Relaxed crystal structures

NbTeSe (P3m1), relaxed in r2SCAN+D4:
{"group": "P3m1", "cell": {"a": 3.595, "c": 6.647}, "sites": [["Nb", "1a", 0, 0, 0], ["Te", "1b", "1/3", "2/3", 0.2832], ["Se", "1c", "2/3", "1/3", 0.7633]]}

TaTeSe (P3m1), relaxed in r2SCAN+D4:
{"group": "P3m1", "cell": {"a": 3.597, "c": 6.687}, "sites": [["Ta", "1a", 0, 0, 0], ["Te", "1b", "1/3", "2/3", 0.2785], ["Se", "1c", "2/3", "1/3", 0.7663]]}

ZrTiTe (P4/nmm), relaxed in r2SCAN+D4:
{"group": "P4/nmm", "origin": 2, "cell": {"a": 3.72, "c": 10.197}, "sites": [["Ti", "2c", 0.25, 0.25, 0.0551], ["Zr", "2c", 0.25, 0.25, 0.7719], ["Te", "2c", 0.25, 0.25, 0.3524]]}

ZrNbTe (P4/nmm), relaxed in r2SCAN+D4:
{"group": "P4/nmm", "origin": 2, "cell": {"a": 3.641, "c": 10.715}, "sites": [["Nb", "2c", 0.25, 0.25, 0.067], ["Zr", "2c", 0.25, 0.25, 0.7746], ["Te", "2c", 0.25, 0.25, 0.3529]]}

NbTeSe (C2/m), relaxed in r2SCAN+D4:
{"group": "C2/m", "cell": {"a": 14.443, "b": 3.504, "c": 6.614, "beta": 118.11}, "sites": [["Nb", "4i", 0.2453, 0, 0.805], ["Se", "4i", 0.3895, 0, 0.2267], ["Te", "4i", 0.8723, 0, 0.6974]]}

TaTeSe (C2/m), relaxed in r2SCAN+D4:
{"group": "C2/m", "cell": {"a": 14.511, "b": 3.502, "c": 6.568, "beta": 117.4}, "sites": [["Ta", "4i", 0.2454, 0, 0.8045], ["Se", "4i", 0.3879, 0, 0.2241], ["Te", "4i", 0.8709, 0, 0.695]]}

NbTeSe (P63mc), relaxed in r2SCAN+D4:
{"group": "P6_3mc", "cell": {"a": 3.595, "c": 13.507}, "sites": [["Nb", "2a", 0, 0, 0.25], ["Te", "2b", "1/3", "2/3", 0.3907], ["Se", "2b", "1/3", "2/3", 0.1335]]}

TaTeSe (P63mc), relaxed in r2SCAN+D4:
{"group": "P6_3mc", "cell": {"a": 3.58, "c": 13.658}, "sites": [["Ta", "2a", 0, 0, 0.25], ["Te", "2b", "1/3", "2/3", 0.3885], ["Se", "2b", "1/3", "2/3", 0.1345]]}

NbTeSe (Pmma), relaxed in r2SCAN+D4:
{"group": "Pmma", "cell": {"a": 13.28, "b": 3.593, "c": 6.24}, "sites": [["Nb", "2e", 0.25, 0, 0.5199], ["Nb", "2f", 0.25, 0.5, 0.9717], ["Se", "4i", 0.1231, 0, 0.8324], ["Te", "4j", 0.1164, 0.5, 0.3256]]}

NbTeSe (Pmmn), relaxed in r2SCAN+D4:
{"group": "Pmmn", "origin": 2, "cell": {"a": 13.04, "b": 3.616, "c": 6.243}, "sites": [["Nb", "2a", 0.25, 0.25, 0.7725], ["Nb", "2b", 0.25, 0.75, 0.2178], ["Se", "4f", 0.1204, 0.25, 0.0828], ["Te", "4f", 0.1164, 0.75, 0.5753]]}

TaTeSe (Pmma), relaxed in r2SCAN+D4:
{"group": "Pmma", "cell": {"a": 13.582, "b": 3.581, "c": 6.223}, "sites": [["Ta", "2e", 0.25, 0, 0.5182], ["Ta", "2f", 0.25, 0.5, 0.9668], ["Se", "4i", 0.1258, 0, 0.8303], ["Te", "4j", 0.1196, 0.5, 0.3217]]}

NbTeSe (C2/m), relaxed in r2SCAN+D4:
{"group": "C2/m", "cell": {"a": 27.107, "b": 3.6, "c": 6.24, "beta": 103.52}, "sites": [["Nb", "4i", 0.1255, 0, 0.6501], ["Nb", "4i", 0.626, 0, 0.0992], ["Se", "4i", 0.0619, 0, 0.8972], ["Se", "4i", 0.19, 0, 0.0262], ["Te", "4i", 0.5584, 0, 0.3854], ["Te", "4i", 0.6921, 0, 0.5226]]}

NbTeSe (P63mc), relaxed in LDA:
{"group": "P6_3mc", "cell": {"a": 3.508, "c": 12.627}, "sites": [["Nb", "2a", 0, 0, 0.25], ["Te", "2b", "1/3", "2/3", 0.3997], ["Se", "2b", "1/3", "2/3", 0.1251]]}
